Relaxed structures from a DFT study of interstitial B in a stack of amorphous Al2O3 between Mo(110) electrodes

They can include metastable forms and reference structures, such as a clean host or a free molecule. Learned potentials proposed many of the starting structures, and made any amorphous part.

A periodic cell (Al66BMo80O99), relaxed in r2SCAN:
246
Lattice="10.3305 0 0 -0.961 10.8722 0 0.2817 -0.5914 27.2371" pbc="T T T"
Mo 1.264 0.718 0.025
Mo 8.748 4.18 0.032
Mo 0.83 6.146 0.048
Mo 3.2 8.194 0.013
Mo 8.945 1.405 0.063
Mo 3.65 2.8 0.073
Mo 6.101 4.95 0.101
Mo 8.558 6.845 0.059
Mo 5.47 10.541 0.052
Mo 7.024 8.624 2.131
Mo 7.776 0.482 2.197
Mo 5.104 1.16 2.189
Mo 2.485 1.8 2.165
Mo -0.134 2.487 2.203
Mo 7.522 3.153 2.202
Mo 4.883 3.872 2.184
Mo 2.257 4.516 2.177
Mo -0.353 5.153 2.193
Mo 7.301 5.922 2.21
Mo 4.629 6.577 2.207
Mo 2.001 7.206 2.185
Mo -0.628 7.901 2.203
Mo 4.371 9.312 2.161
Mo 1.762 9.953 2.152
Mo -0.859 10.624 2.206
Mo 3.916 0.113 4.415
Mo 1.293 0.753 4.436
Mo 8.97 1.456 4.432
Mo 6.325 2.148 4.423
Mo 3.674 2.817 4.419
Mo 1.056 3.463 4.396
Mo 8.733 4.175 4.424
Mo 6.087 4.851 4.417
Mo 3.447 5.529 4.432
Mo 0.81 6.207 4.409
Mo 8.481 6.905 4.382
Mo 5.832 7.591 4.414
Mo 3.193 8.274 4.416
Mo 0.579 8.919 4.431
Mo 8.243 9.62 4.433
Mo 5.607 10.296 4.409
Mo 5.14 1.11 6.634
Mo -0.149 2.48 6.649
Mo -0.375 5.152 6.571
Mo 7.273 5.85 6.608
Mo 4.64 6.579 6.605
Mo -0.612 7.916 6.644
Mo 7.042 8.62 6.638
Mo 4.381 9.264 6.639
Mo -0.865 10.626 6.648
Mo 7.782 0.445 6.692
Mo 2.485 1.809 6.685
Mo 7.55 3.169 6.675
Mo 4.899 3.823 6.698
Mo 2.252 4.539 6.651
Mo 1.997 7.22 6.676
Mo 1.775 9.927 6.688
Mo 8.535 6.778 8.647
Mo 5.87 7.597 8.72
Mo 3.928 0.085 8.82
Mo 9.131 1.43 8.819
Mo 3.714 2.763 8.81
Mo 3.414 5.49 8.765
Mo 0.479 8.952 8.835
Mo 1.351 0.68 8.905
Mo 0.937 3.571 8.862
Mo 8.71 4.187 8.901
Mo 5.991 4.921 8.905
Mo 0.668 6.213 8.917
Mo 3.253 8.116 8.922
Mo 5.581 10.411 8.883
Mo 6.309 2.182 8.97
Mo 8.215 9.554 9.004
O 7.129 3.768 10.196
O 2.64 4.032 10.189
O 9.799 3.035 10.259
O 1.079 7.527 10.403
B 6.369 8.993 10.434
O 4.032 -0.131 11.004
O 1.211 0.994 11.011
O 5.253 5.209 11.001
O 3.67 7.846 11.041
Al 7.981 0.362 11.077
Al 8.099 7.653 11.111
Al -0.74 10.367 11.142
Al 5.02 1.481 11.168
Al 4.337 9.494 11.291
Al 5.181 6.919 11.43
Al 6.833 4.638 11.789
O 8.205 1.921 11.94
O 3.474 2.038 11.869
Al 2.572 3.501 11.878
Al 2.584 0.389 11.986
Al 0.761 7.961 12.104
O 0.629 9.694 12.111
Al 9.544 3.15 12.185
O 8.614 4.687 12.177
O 6.999 6.591 12.16
O 8.253 10.525 12.3
O 9.425 7.372 12.432
O 0.94 3.611 12.553
O 5.86 1.147 12.758
O 3.961 9.595 13.048
O 6.261 3.645 13.213
O 4.856 7.041 13.246
O 3.227 4.194 13.392
Al 8.948 5.894 13.409
Al 7.375 2.098 13.506
O 1.805 7.607 13.547
O 2.943 0.356 13.762
Al 6.54 7.216 13.824
Al 3.546 8.091 13.796
Al 4.764 0.361 13.917
O 8.947 2.936 14.043
Al 7.918 10.253 13.989
O 7.05 8.788 14.123
Al 4.77 3.769 14.2
Al 1.541 4.319 14.193
O 0.128 5.593 14.259
O 7.738 0.64 14.629
O 7.632 6.075 14.661
O 10.425 -0.314 14.922
Al 1.151 6.805 15.05
Al 1.869 -0.073 15.092
O 4.602 2.212 15.078
O 0.969 3.128 15.302
O 5.172 5.146 15.299
O 2.357 5.571 15.385
O 4.366 10.507 15.391
O 3.782 7.891 15.552
Al 9.505 3.248 15.714
O 1.674 9.405 15.885
Al 3.89 6.16 15.999
Al 6.93 -0.076 16.103
Al 6.803 5.295 16.192
O 2.079 1.186 16.298
O 7.875 3.818 16.34
Al 9.832 -0.047 16.604
Al 3.76 1.666 16.554
Al 3.502 9.484 16.628
O 7.433 9.829 16.641
O 0.448 7.112 16.662
O 9.714 1.727 16.889
Al 1.385 2.745 17.09
O 6.64 6.786 17.246
O 6.822 1.225 17.304
O 0.198 4.168 17.275
Al 0.848 8.702 17.38
O 4.247 0.328 17.564
O 5.182 9.528 17.557
O -0.302 10.033 17.594
Al 6.934 2.939 17.724
O 3.177 2.966 17.658
O 5.907 4.347 17.681
O 4.008 6.254 17.696
Al 6.683 8.506 17.666
Al 0.421 5.755 17.905
O 2.605 8.701 18.084
Al 5.718 0.317 18.628
Al 9.527 1.948 18.674
Al 5.388 5.679 18.743
O 0.865 2.354 19.049
O 8.273 3.168 18.961
O 1.749 6.221 18.989
Al 3.26 7.219 18.981
O 9.372 0.294 19.2
O 5.61 2.197 19.226
Al 4.043 3.054 19.215
O 9.57 5.98 19.193
O 0.369 8.468 19.194
O 7.366 8.588 19.313
Al -0.55 9.98 19.448
Al 2.196 9.673 19.639
Al 8.409 4.799 19.684
O 4.957 7.245 19.714
O 4.019 4.698 19.819
O 3.752 10.321 19.943
O 1.891 -0.029 20.039
O 6.928 0.291 20.044
O 6.749 5.381 20.02
Al 0.805 7.054 20.297
Al 7.407 10.154 20.382
Al 1.621 1.661 20.486
O 3.289 2.194 20.631
Al 6.464 7.626 20.624
O 2.358 8.185 20.593
Al 6.548 1.884 20.879
O 9.046 9.852 21.159
O 9.099 4.588 21.352
Al 3.253 5.072 21.383
Al 4.746 10.093 21.383
O 8.139 1.995 21.526
O 6.293 9.186 21.469
O 5.691 3.331 21.592
O -0.342 7.476 21.631
O 1.925 6.155 21.672
O 0.605 2.067 21.949
Al 6.191 5.023 21.897
O 7.298 6.638 21.99
O 5.426 0.88 22.143
Al 9.362 2.987 22.109
O 4.63 5.898 22.127
Al 4.231 2.466 22.215
Al 9.007 6.162 22.161
Al 2.645 7.739 22.358
O 3.907 8.987 22.505
O 2.974 3.774 22.552
Al -0.453 9.083 22.582
O 1.39 -0.273 23.426
O 1.232 8.316 23.503
Al 0.698 1.332 23.645
O 8.407 8.881 23.651
O 9.284 3.493 23.799
O 6.167 4.741 23.755
Al 4.788 5.995 23.945
O 8.947 6.152 23.904
O 4.399 2.202 23.993
O 5.857 7.427 24.032
O 5.763 10.249 23.99
Al 5.503 0.732 24.054
O 9.316 0.949 24.066
O 3.332 7.15 24.07
Al 7.604 7.322 24.142
Al 2.396 3.946 24.244
Al 4.623 8.795 24.198
Al 7.496 10.286 24.245
O 1.183 5.298 24.45
O 6.732 1.975 24.712
O 1.502 2.496 24.701
Al 1.522 9.828 24.704
O 3.322 10.27 24.699
Al 5.489 3.436 24.847
O 3.911 4.676 24.908
Al 9.762 4.874 24.906
Al 1.682 7.023 24.873
Al 8.48 2.355 24.967
O 7.757 7.423 25.951
O 4.929 8.468 26.032
O 7.518 10.147 26.006
Mo 4.164 -0.368 27.086
Mo 1.292 2.794 27.057
Mo 3.765 4.977 27.121
Mo 0.879 8.378 27.149
Mo 6.571 1.697 27.168
Mo 6.099 7.032 27.203
Mo 8.6 8.936 27.234

A periodic cell (Al66BMo80O99), relaxed in r2SCAN:
246
Lattice="10.3305 0 0 -0.961 10.8722 0 0.2817 -0.5914 27.2371" pbc="T T T"
Mo 1.266 0.741 0.025
Mo 8.746 4.199 0.029
Mo 0.825 6.164 0.049
Mo 3.198 8.211 0.012
Mo 5.47 10.557 0.049
Mo 8.946 1.429 0.058
Mo 3.65 2.817 0.068
Mo 6.1 4.972 0.099
Mo 8.558 6.864 0.06
Mo 7.029 8.649 2.132
Mo 7.779 0.504 2.195
Mo 5.107 1.186 2.183
Mo 2.487 1.828 2.159
Mo -0.135 2.512 2.2
Mo 7.525 3.18 2.198
Mo 4.886 3.902 2.182
Mo 2.261 4.539 2.171
Mo -0.35 5.179 2.195
Mo 7.302 5.948 2.211
Mo 4.634 6.603 2.208
Mo 2.005 7.231 2.184
Mo -0.63 7.925 2.203
Mo 4.378 9.335 2.157
Mo 1.768 9.975 2.151
Mo -0.856 10.65 2.199
Mo 3.924 0.142 4.403
Mo 1.295 0.782 4.427
Mo 8.977 1.49 4.419
Mo 6.331 2.183 4.414
Mo 3.678 2.853 4.412
Mo 1.063 3.494 4.393
Mo 8.732 4.21 4.428
Mo 6.092 4.884 4.421
Mo 3.456 5.563 4.431
Mo 0.815 6.233 4.405
Mo 8.482 6.936 4.387
Mo 5.836 7.622 4.42
Mo 3.201 8.301 4.417
Mo 0.584 8.946 4.42
Mo 8.244 9.648 4.43
Mo 5.616 10.324 4.402
Mo 5.138 1.143 6.607
Mo -0.129 2.516 6.637
Mo -0.363 5.189 6.569
Mo 7.259 5.904 6.64
Mo 4.658 6.613 6.627
Mo -0.611 7.953 6.643
Mo 4.384 9.284 6.645
Mo -0.853 10.662 6.63
Mo 7.79 0.483 6.667
Mo 2.498 1.845 6.678
Mo 7.562 3.206 6.654
Mo 4.909 3.864 6.697
Mo 2.262 4.571 6.652
Mo 2.004 7.255 6.669
Mo 7.038 8.655 6.659
Mo 1.774 9.966 6.67
Mo 8.561 6.822 8.645
Mo 3.919 0.106 8.804
Mo 9.16 1.477 8.799
Mo 3.732 2.779 8.813
Mo 3.39 5.493 8.758
Mo 0.494 8.989 8.828
Mo 5.588 10.461 8.822
Mo 1.368 0.719 8.902
Mo 6.289 2.172 8.929
Mo 0.969 3.613 8.879
Mo 8.788 4.237 8.865
Mo 5.977 4.947 8.925
Mo 0.688 6.264 8.928
Mo 5.837 7.651 8.861
Mo 3.179 8.146 8.862
Mo 8.228 9.642 8.987
O 7.204 3.739 10.021
O 2.693 4.025 10.227
O 9.808 3.052 10.287
O 1.254 7.647 10.408
B 6.527 9.238 10.379
O 4.1 7.633 10.841
Al 7.889 0.586 11.036
O 1.254 1.031 11.008
O 3.107 10.62 11.009
Al 5.029 1.382 11.141
Al 8.088 7.727 11.066
Al -0.812 10.483 11.145
O 5.433 4.887 11.21
Al 4.457 9.377 11.228
Al 5.269 6.546 11.631
Al 6.918 4.006 11.779
O 3.513 1.964 11.89
O 7.975 2.216 11.914
Al 2.609 3.436 11.895
Al 2.602 0.335 11.967
Al 0.733 8.006 12.083
O 0.523 9.733 12.132
Al 9.569 3.208 12.207
O 8.539 4.702 12.19
O 6.97 6.885 12.173
O 9.154 -0.022 12.31
O 9.426 7.381 12.387
O 0.964 3.634 12.546
O 5.914 1 12.732
O 4.008 9.42 12.98
O 6.284 3.495 13.402
O 3.244 4.128 13.418
Al 8.878 5.941 13.375
O 4.829 6.898 13.354
O 1.78 7.602 13.522
Al 7.395 2.055 13.633
O 2.999 0.239 13.744
Al 6.532 7.316 13.848
Al 3.53 7.994 13.831
Al 4.812 0.181 13.853
O 9.026 2.857 14.023
Al 7.931 10.33 13.968
O 7.031 8.894 14.14
Al 1.547 4.319 14.185
O 0.065 5.586 14.242
Al 4.756 3.698 14.282
O 7.757 0.653 14.712
O 7.587 6.123 14.653
O 9.476 10.547 14.909
Al 1.091 6.797 15.031
Al 1.89 -0.113 15.077
O 4.599 2.162 15.14
O 0.999 3.129 15.306
O 2.333 5.59 15.342
O 5.142 5.083 15.356
O 4.4 10.416 15.363
O 3.781 7.856 15.58
Al 9.534 3.245 15.711
O 1.67 9.359 15.88
Al 3.87 6.12 16.011
Al 6.935 -0.135 16.14
Al 6.787 5.28 16.182
O 2.07 1.15 16.283
O 7.873 3.793 16.29
Al 9.847 -0.066 16.601
Al 3.744 1.624 16.571
Al 3.509 9.444 16.633
O 0.424 7.091 16.661
O 7.455 9.802 16.677
O 9.733 1.713 16.887
Al 1.377 2.713 17.096
O 6.822 1.192 17.318
O 0.187 4.15 17.265
O 6.629 6.764 17.253
Al 0.846 8.674 17.384
O 4.254 0.276 17.548
O 5.193 9.5 17.56
O -0.288 10.018 17.596
O 3.161 2.92 17.679
Al 6.944 2.915 17.698
O 5.934 4.327 17.696
O 3.989 6.209 17.707
Al 6.695 8.478 17.685
Al 0.398 5.736 17.906
O 2.603 8.669 18.087
Al 5.714 0.301 18.638
Al 9.521 1.925 18.676
Al 5.388 5.658 18.744
O 8.27 3.152 18.942
O 1.728 6.198 18.991
Al 3.249 7.187 18.989
O 0.855 2.337 19.054
O 9.367 0.271 19.199
O 5.591 2.166 19.233
Al 4.031 3.031 19.23
O 9.54 5.963 19.178
O 0.364 8.448 19.197
O 7.369 8.561 19.331
Al -0.551 9.964 19.45
Al 2.194 9.651 19.638
Al 8.393 4.778 19.683
O 4.952 7.227 19.709
O 4.009 4.679 19.826
O 3.748 10.304 19.944
O 1.891 -0.046 20.037
O 6.737 5.362 20.033
O 6.925 0.272 20.055
Al 0.801 7.039 20.305
Al 7.405 10.133 20.388
Al 1.612 1.642 20.492
O 3.277 2.177 20.647
Al 6.453 7.607 20.633
O 2.358 8.164 20.592
Al 6.536 1.872 20.883
O 9.048 9.843 21.162
O 9.097 4.581 21.348
Al 3.247 5.059 21.39
Al 4.744 10.084 21.386
O 8.132 1.999 21.515
O 6.286 9.169 21.475
O 5.679 3.319 21.596
O -0.35 7.464 21.631
O 1.919 6.142 21.675
Al 6.183 5.01 21.902
O 0.598 2.058 21.952
O 7.29 6.626 21.995
O 5.419 0.871 22.146
Al 9.357 2.982 22.11
O 4.623 5.892 22.13
Al 4.221 2.455 22.224
Al 8.998 6.151 22.161
Al 2.643 7.729 22.36
O 3.901 8.981 22.506
O 2.968 3.766 22.561
Al -0.452 9.075 22.587
O 1.387 -0.274 23.431
O 1.226 8.314 23.494
Al 0.696 1.331 23.65
O 8.404 8.883 23.651
O 9.279 3.498 23.795
O 6.16 4.736 23.756
Al 4.785 5.994 23.948
O 8.941 6.153 23.906
O 4.396 2.196 24
O 5.852 7.425 24.035
O 5.763 10.248 23.988
Al 5.503 0.73 24.058
O 9.312 0.955 24.064
O 3.327 7.148 24.072
Al 7.6 7.325 24.143
Al 4.62 8.796 24.198
Al 7.496 10.29 24.246
Al 2.389 3.951 24.25
O 1.176 5.304 24.45
O 6.732 1.977 24.709
O 1.496 2.5 24.704
Al 1.52 9.827 24.706
O 3.321 10.27 24.698
Al 5.485 3.433 24.851
O 3.906 4.676 24.911
Al 9.757 4.878 24.907
Al 1.675 7.029 24.875
Al 8.476 2.364 24.966
O 7.757 7.439 25.951
O 4.93 8.481 26.03
O 7.519 10.163 26.006
Mo 4.163 -0.348 27.082
Mo 1.292 2.815 27.055
Mo 3.761 4.997 27.118
Mo 0.881 8.396 27.144
Mo 6.571 1.715 27.168
Mo 6.098 7.051 27.203
Mo 8.603 8.954 27.233

A periodic cell (Al66BMo80O99), relaxed in r2SCAN:
246
Lattice="10.3305 0 0 -0.961 10.8722 0 0.2817 -0.5914 27.2371" pbc="T T T"
Mo 1.286 0.736 0.019
Mo 8.757 4.196 0.021
Mo 0.847 6.148 0.043
Mo 3.215 8.196 0.001
Mo 5.498 10.567 0.048
Mo 8.957 1.434 0.055
Mo 3.668 2.814 0.067
Mo 6.133 4.965 0.088
Mo 8.573 6.867 0.053
Mo 7.054 8.643 2.123
Mo 4.4 9.335 2.143
Mo 1.791 9.975 2.139
Mo 7.801 0.5 2.189
Mo 5.129 1.185 2.18
Mo 2.509 1.828 2.158
Mo -0.111 2.512 2.183
Mo 7.55 3.176 2.206
Mo 4.909 3.89 2.17
Mo 2.286 4.531 2.172
Mo -0.324 5.175 2.184
Mo 7.326 5.938 2.198
Mo 4.655 6.596 2.192
Mo 2.026 7.228 2.168
Mo -0.607 7.923 2.181
Mo -0.841 10.655 2.19
Mo 3.954 0.14 4.393
Mo 1.316 0.786 4.405
Mo 8.998 1.485 4.428
Mo 6.353 2.182 4.41
Mo 3.713 2.843 4.416
Mo 1.084 3.503 4.396
Mo 8.769 4.198 4.412
Mo 6.117 4.879 4.415
Mo 3.483 5.55 4.411
Mo 0.841 6.233 4.387
Mo 8.518 6.917 4.371
Mo 5.866 7.614 4.399
Mo 3.234 8.295 4.392
Mo 0.605 8.952 4.399
Mo 8.268 9.644 4.414
Mo 5.637 10.326 4.391
Mo 5.188 1.128 6.638
Mo -0.121 2.503 6.638
Mo 2.287 4.562 6.63
Mo -0.328 5.211 6.596
Mo 7.316 5.884 6.603
Mo 4.705 6.601 6.611
Mo 2.057 7.249 6.622
Mo -0.587 7.947 6.599
Mo 7.07 8.644 6.604
Mo 4.429 9.318 6.611
Mo 1.779 9.989 6.625
Mo -0.85 10.67 6.617
Mo 7.802 0.47 6.665
Mo 2.518 1.844 6.661
Mo 7.591 3.21 6.664
Mo 4.934 3.864 6.711
Mo 8.57 6.893 8.659
Mo 5.904 7.583 8.727
Mo 3.276 8.277 8.701
Mo 0.554 9.002 8.711
Mo 3.902 0.114 8.796
Mo 9.14 1.473 8.794
Mo 3.738 2.776 8.815
Mo 8.795 4.241 8.849
Mo 3.379 5.508 8.848
Mo 1.35 0.764 8.885
Mo 6.298 2.091 8.94
Mo 1.01 3.577 8.854
Mo 5.977 4.977 8.932
Mo 0.766 6.328 8.856
Mo 8.244 9.631 8.927
Mo 5.64 10.327 8.98
O 7.184 3.728 10.01
O 2.682 3.93 10.226
O 9.806 3.089 10.278
B 2.543 6.866 10.489
O 3.953 -0.2 10.995
O 1.152 0.966 11.047
Al 7.833 0.505 11.073
O 1.301 6.752 11.097
Al 8.12 7.768 11.052
Al 9.466 10.38 11.094
Al 4.968 1.394 11.167
O 5.443 4.937 11.249
O 3.526 7.677 11.215
Al 4.279 9.45 11.209
Al 5.059 6.589 11.539
Al 6.871 3.999 11.764
O 7.998 2.155 11.914
Al 2.547 3.413 11.907
Al 2.517 0.298 11.973
O 3.441 1.94 11.954
O 6.667 7.331 11.956
O 0.539 9.566 11.952
Al 9.534 3.216 12.179
O 8.473 4.725 12.177
O 9.077 -0.209 12.301
Al 0.628 7.866 12.298
O 9.257 7.379 12.509
O 0.914 3.631 12.566
O 5.865 1.037 12.754
O 3.986 9.482 13.002
O 4.732 6.873 13.344
O 6.255 3.484 13.39
O 3.2 4.138 13.41
Al 8.848 5.871 13.444
Al 7.367 2.048 13.621
O 2.895 0.175 13.742
Al 6.432 7.371 13.743
O 1.696 7.684 13.72
Al 3.486 8.041 13.842
Al 4.733 0.268 13.894
O 8.979 2.9 14.021
Al 7.875 10.283 14.004
Al 1.521 4.308 14.198
Al 4.714 3.681 14.253
O 0.039 5.582 14.287
O 6.921 8.893 14.269
O 7.453 6.115 14.528
O 7.736 0.659 14.709
O 9.435 10.523 14.926
Al 1.844 -0.127 15.122
O 4.515 2.106 15.071
Al 1.071 6.762 15.128
O 0.961 3.12 15.314
O 5.091 5.037 15.36
O 2.307 5.553 15.385
O 4.344 10.441 15.379
O 3.76 7.86 15.592
Al 9.502 3.239 15.716
O 1.656 9.388 15.95
Al 3.853 6.12 16.007
Al 6.899 -0.139 16.13
Al 6.733 5.286 16.154
O 2.034 1.155 16.304
O 7.852 3.826 16.288
Al 9.815 -0.058 16.625
Al 3.717 1.611 16.572
Al 3.48 9.447 16.648
O 0.398 7.092 16.723
O 7.424 9.829 16.704
O 9.694 1.721 16.896
Al 1.363 2.727 17.106
O 6.618 6.771 17.205
O 6.78 1.208 17.296
O 0.179 4.157 17.282
Al 0.83 8.683 17.424
O 4.224 0.286 17.577
O 5.167 9.505 17.56
O -0.319 10.016 17.613
O 3.158 2.926 17.668
Al 6.928 2.924 17.698
O 5.906 4.326 17.699
O 3.973 6.208 17.707
Al 6.671 8.477 17.669
Al 0.386 5.73 17.952
O 2.595 8.667 18.115
Al 5.7 0.304 18.64
Al 9.508 1.933 18.688
Al 5.354 5.64 18.759
O 8.255 3.159 18.94
O 1.722 6.197 19.023
Al 3.242 7.188 18.993
O 0.849 2.341 19.053
O 9.36 0.281 19.211
O 5.588 2.168 19.24
Al 4.026 3.027 19.225
O 9.523 5.968 19.206
O 0.358 8.456 19.224
O 7.35 8.554 19.317
Al -0.56 9.972 19.465
Al 8.374 4.78 19.691
O 4.937 7.22 19.711
Al 2.189 9.657 19.659
O 4 4.672 19.83
O 1.884 -0.039 20.046
O 6.92 0.27 20.049
O 6.721 5.371 20.032
O 3.743 10.306 19.956
Al 0.81 7.052 20.335
Al 7.394 10.124 20.381
Al 1.609 1.649 20.493
O 3.275 2.178 20.645
Al 6.448 7.596 20.625
O 2.348 8.175 20.618
Al 6.534 1.868 20.882
O 9.035 9.837 21.165
O 9.079 4.574 21.353
Al 3.247 5.059 21.399
Al 4.744 10.081 21.391
O 8.134 1.993 21.505
O 6.281 9.16 21.468
O 5.683 3.319 21.598
O -0.349 7.464 21.648
O 1.923 6.145 21.695
Al 6.186 5.009 21.911
O 0.597 2.061 21.95
O 7.29 6.625 21.994
O 5.422 0.871 22.147
Al 9.353 2.976 22.111
O 4.626 5.89 22.135
Al 4.224 2.454 22.224
Al 8.997 6.147 22.163
Al 2.647 7.732 22.378
O 3.907 8.98 22.514
O 2.969 3.762 22.563
Al -0.454 9.077 22.59
O 1.391 -0.276 23.424
O 1.233 8.314 23.509
Al 0.699 1.329 23.646
O 8.405 8.882 23.65
O 9.285 3.495 23.793
O 6.169 4.736 23.76
O 8.943 6.148 23.907
O 4.4 2.195 24
Al 4.791 5.994 23.954
O 5.859 7.424 24.038
O 5.769 10.25 23.982
Al 5.506 0.73 24.06
O 9.314 0.957 24.052
O 3.334 7.148 24.083
Al 7.606 7.324 24.141
Al 4.629 8.797 24.203
Al 7.5 10.292 24.238
Al 2.397 3.945 24.257
O 1.185 5.3 24.458
O 6.738 1.976 24.708
O 1.502 2.493 24.703
Al 1.525 9.83 24.708
O 3.327 10.27 24.698
Al 5.49 3.431 24.85
O 3.917 4.673 24.91
Al 9.763 4.873 24.906
Al 1.68 7.027 24.883
Al 8.483 2.363 24.966
O 7.772 7.443 25.945
O 4.943 8.491 26.033
O 7.533 10.165 25.996
Mo 4.182 -0.356 27.08
Mo 1.31 2.809 27.054
Mo 3.781 4.998 27.117
Mo 0.893 8.398 27.145
Mo 6.585 1.712 27.157
Mo 6.118 7.05 27.197
Mo 8.618 8.957 27.22
